Relaxed structures: amorphous Ti69Zr31

A learned potential made each cell by melting and quenching, and DFT then relaxed it at 0 K.

A cell of the glass, with its volume free (Ti69Zr31), relaxed in r2SCAN:
100
Lattice="12.4274 0 0 0 12.4274 0 0 0 12.4274" pbc="T T T"
Ti 5.517 4.741 0.077
Ti 8.87 11.695 0.122
Ti 11.632 12.099 0.123
Ti 0.501 8.099 0.203
Zr 0.158 5.011 0.264
Zr 2.979 6.306 0.275
Ti 10.519 9.509 0.647
Ti 5.765 10.598 0.554
Zr 7.493 2.778 0.697
Ti 2.513 3.311 0.869
Zr 5.797 7.542 0.947
Ti 9.758 4.438 1.046
Ti 3.381 9.28 1.02
Ti 9.487 7.029 1.224
Ti 4.886 1.685 1.326
Zr 3.144 11.972 1.696
Ti 8.114 9.304 1.854
Ti 10.02 1.566 1.975
Zr 7.22 0.111 2.221
Zr 0.608 1.231 2.201
Ti 7.213 5.472 2.278
Ti 4.571 4.314 2.395
Zr 0.481 10.311 2.461
Ti 11.924 6.743 2.552
Ti 10.234 11.543 2.642
Zr 2.082 7.652 2.902
Ti 5.384 9.607 3.121
Zr 11.693 3.817 3.153
Ti 1.979 4.826 3.184
Ti 8.655 3.486 3.334
Ti 3.266 2.264 3.485
Ti 10.315 8.873 3.546
Ti 6.087 2.449 3.829
Ti 9.639 6.09 3.925
Zr 4.811 6.832 3.858
Ti 7.402 7.802 4.004
Zr 4.978 12.211 4.228
Ti 7.842 10.483 4.314
Ti 2.926 9.919 4.405
Zr 8.453 0.881 4.765
Ti 11.251 1.444 4.837
Zr 1.529 12.212 4.764
Ti 0.411 8.84 4.997
Ti 6.725 4.936 5.058
Ti 3.863 4.557 5.246
Ti 11.022 11.101 5.236
Zr 0.108 5.768 5.314
Ti 1.522 2.764 5.415
Zr 9.498 3.924 5.893
Ti 2.724 7.469 5.873
Zr 5.497 9.346 6.002
Ti 4.343 1.969 6.14
Ti 10.61 7.883 6.206
Ti 8.053 7.22 6.455
Ti 6.947 2.664 6.737
Ti 5.335 6.52 6.781
Ti 6.498 12.079 6.763
Ti 8.671 10.072 6.916
Ti 3.515 11.934 6.894
Ti 12.083 3.162 7.012
Ti 1.647 10.044 6.976
Ti 0.104 0.339 7.073
Ti 9.813 0.301 7.127
Zr 1.967 4.806 7.568
Ti 11.275 10.305 7.81
Zr 0.378 7.614 8.032
Ti 10.875 5.466 8.052
Zr 4.911 3.943 8.267
Zr 2.177 1.918 8.403
Ti 9.88 2.854 8.468
Zr 7.96 5.276 8.451
Ti 3.957 9.702 8.459
Ti 3.256 7.034 8.623
Ti 9.54 8.107 8.676
Zr 6.671 8.18 8.722
Ti 7.677 1.166 8.815
Zr 4.855 0.947 8.955
Ti 1.686 11.396 9.314
Zr 6.341 10.915 9.577
Zr 11.671 0.648 9.741
Zr 9.312 11.075 9.71
Ti 0.035 3.661 9.766
Zr 5.143 5.974 10.299
Ti 1.932 8.829 10.277
Ti 7.023 3.432 10.376
Ti 2.685 4.096 10.415
Ti 1.153 6.229 10.373
Ti 11.82 9.861 10.582
Ti 9.857 4.288 10.713
Zr 10.827 7.011 10.962
Ti 4.605 8.871 11.014
Ti 9.182 1.589 11.071
Ti 3.885 11.592 11.119
Ti 4.463 2.547 11.332
Zr 1.782 1.257 11.49
Ti 7.817 5.96 11.532
Zr 8.025 8.893 11.461
Ti 6.445 0.545 11.582
Ti 1.513 10.716 12.067
Ti 11.554 2.394 12.268

A cell of the glass, with its volume free (Ti69Zr31), relaxed in r2SCAN:
100
Lattice="12.4359 0 0 0 12.4359 0 0 0 12.4359" pbc="T T T"
Zr 4.305 4.647 0.153
Ti 8.157 5.852 0.327
Zr 2.27 1.944 0.406
Zr 6.744 3.169 0.379
Ti 11.679 0.712 0.531
Zr 5.77 7.491 0.519
Ti 12.033 3.453 1.043
Ti 3.358 9.502 1.089
Ti 6.217 0.277 1.279
Zr 11.3 8.956 1.425
Zr 8.51 10.775 1.443
Ti 1.105 11.322 1.404
Ti 8.996 1.19 1.461
Ti 0.905 6.727 1.547
Ti 10.794 5.925 1.929
Ti 3.645 12.07 2.123
Ti 8.793 4.163 2.219
Ti 2.035 4.254 2.403
Ti 3.548 6.814 2.408
Zr 4.535 2.654 2.468
Ti 6.207 5.516 2.604
Zr 8.468 7.609 2.634
Ti 0.666 1.609 2.704
Zr 5.992 9.644 2.699
Ti 1.446 8.909 3.027
Zr 11.017 11.643 3.103
Ti 10.465 2.254 3.377
Zr 7.299 2.498 3.764
Ti 12.095 4.404 3.801
Ti 5.692 12.427 3.887
Ti 8.453 12.359 3.891
Zr 11.315 7.775 4.238
Ti 3.715 10.252 4.21
Ti 2.818 1.186 4.334
Ti 1.145 11.376 4.252
Ti 4.235 4.827 4.431
Ti 1.738 6.27 4.421
Ti 9.556 5.464 4.469
Ti 9.197 9.846 4.65
Zr 4.855 7.572 4.834
Ti 6.917 5.019 5.191
Ti 0.243 1.582 5.259
Ti 1.931 3.705 5.336
Ti 7.825 7.6 5.428
Ti 6.293 10.209 5.525
Ti 4.997 2.254 5.655
Ti 1.924 8.958 5.744
Ti 9.258 3.058 5.888
Zr 10.362 0.351 6.115
Ti 11.743 10.141 6.062
Ti 7.258 0.822 6.259
Ti 4.09 12.03 6.292
Ti 11.604 4.289 6.418
Ti 0.126 6.955 6.603
Ti 1.319 11.737 6.947
Ti 8.874 5.567 7.039
Ti 2.645 1.754 7.148
Ti 2.765 6.802 7.142
Ti 10.127 8.239 7.075
Ti 8.595 10.842 7.088
Ti 4.087 4.315 7.17
Ti 6.886 3.393 7.535
Zr 5.926 6.406 7.528
Zr 4.233 9.325 7.635
Ti 7.479 8.677 7.838
Zr 12.198 1.752 8.139
Ti 5.332 1.189 8.265
Zr 1.473 4.392 8.337
Zr 1.003 9.261 8.389
Ti 8.653 0.57 8.563
Ti 10.944 11.257 8.656
Ti 11.493 5.95 8.842
Zr 9.671 3.516 8.854
Ti 6.321 11.11 8.857
Zr 3.277 11.872 9.227
Ti 4.657 3.343 9.743
Zr 8.975 6.631 9.68
Zr 3.814 6.157 9.77
Ti 11.036 8.646 9.86
Ti 8.619 10.193 9.859
Ti 2.195 2.177 9.993
Ti 7.141 2.278 10.035
Ti 1.218 7.059 10.006
Zr 6.117 8.237 10.093
Zr 6.737 5.066 10.212
Zr 0.576 12.079 10.408
Ti 10.589 1.099 10.497
Ti 3.3 9.171 10.465
Ti 12.177 3.371 10.603
Zr 7.957 0.073 11.416
Ti 4.887 1.092 11.369
Ti 1.72 4.7 11.562
Zr 11.407 6.294 11.708
Ti 0.866 9.333 11.723
Ti 10.656 10.885 11.689
Zr 5.641 10.528 11.876
Zr 9.579 3.501 11.957
Ti 2.923 11.661 11.983
Zr 8.803 8.485 12.081
Ti 2.918 7.202 12.205

A cell of the glass, with its volume free (Ti69Zr31), relaxed in r2SCAN:
100
Lattice="12.4214 0 0 0 12.4214 0 0 0 12.4214" pbc="T T T"
Ti 1.649 2.886 0.212
Ti 11.912 6.972 0.168
Ti 9.207 5.533 0.296
Ti 4.26 1.547 0.45
Zr 12.366 10.016 0.359
Zr 9.035 2.114 0.517
Zr 6.636 4.196 0.482
Ti 2.152 7.793 0.51
Ti 5.994 11.65 0.74
Zr 8.964 11.418 0.792
Ti 3.501 10.208 0.947
Ti 7.261 9.101 1.16
Ti 9.853 8.27 1.25
Zr 4.947 7.057 1.473
Zr 11.414 0.32 1.713
Zr 1.316 5.375 1.95
Ti 1.595 1.347 2.331
Zr 6.474 1.753 2.336
Ti 7.799 6.432 2.314
Ti 3.664 3.231 2.417
Ti 12.397 8.199 2.51
Ti 10.674 5.97 2.629
Ti 8.545 3.762 2.744
Zr 11.439 3.081 2.828
Zr 4.211 0.043 3.036
Zr 1.447 10.984 2.999
Ti 5.237 9.695 3.062
Ti 2.919 8.425 3.246
Zr 10.396 10.433 3.28
Ti 9.219 0.914 3.518
Ti 6.203 4.623 3.748
Ti 3.594 5.719 3.828
Zr 7.234 11.372 3.763
Ti 7.987 8.585 3.99
Ti 1.643 3.592 4.343
Ti 5.619 7.33 4.444
Zr 11.806 0.587 4.708
Ti 1.113 7.087 4.662
Ti 2.352 0.802 4.851
Ti 4.325 2.668 4.869
Ti 8.698 5.387 4.927
Zr 10.545 7.753 4.926
Ti 11.67 5.06 5.111
Ti 6.922 2.315 5.217
Zr 0.353 9.823 5.338
Ti 3.373 10.448 5.435
Ti 9.7 2.811 5.739
Ti 5.092 0.155 6.012
Ti 3.461 7.73 6.03
Ti 9.403 10.223 5.971
Ti 8.151 0.247 6.123
Zr 6.376 9.803 6.294
Zr 5.009 4.935 6.423
Ti 7.294 7.075 6.648
Zr 12.391 2.744 6.743
Zr 1.913 5.14 6.669
Ti 1.151 12.024 6.859
Ti 12.376 7.325 7.21
Zr 2.799 2.232 7.339
Ti 7.605 4.129 7.309
Ti 10.1 5.229 7.345
Zr 10.683 0.346 7.611
Ti 1.925 9.432 7.66
Ti 5.565 2.231 7.814
Ti 11.603 10.056 7.958
Zr 9.667 8.036 8.062
Ti 5.078 6.943 8.325
Ti 3.401 11.977 8.348
Ti 8.042 1.666 8.394
Ti 8.653 10.969 8.451
Ti 4.531 9.589 8.62
Ti 6.112 11.99 8.782
Ti 0.093 5.247 8.944
Ti 2.257 7.01 8.905
Zr 10.577 3.055 9.216
Ti 7.79 6.118 9.246
Ti 7.006 8.679 9.179
Ti 3.29 4.523 9.308
Zr 0.654 11.989 9.553
Zr 1.052 2.639 9.812
Ti 5.75 4.32 9.752
Ti 12.154 8.213 9.998
Ti 3.836 1.77 10.164
Ti 10.322 6.021 10.258
Ti 9.26 0.594 10.375
Ti 8.268 3.721 10.473
Zr 2.354 9.44 10.604
Ti 10.633 10.83 10.631
Ti 4.439 11.48 10.84
Ti 4.247 6.753 10.876
Ti 9.315 8.473 10.909
Ti 7.498 10.665 10.963
Zr 6.556 1.47 11.088
Ti 1.463 5.628 11.266
Ti 11.743 1.104 11.598
Ti 5.259 9.128 11.568
Ti 6.993 6.956 11.73
Zr 11.47 3.946 12.065
Zr 1.98 12.385 12.134
Zr 3.861 4.463 12.287
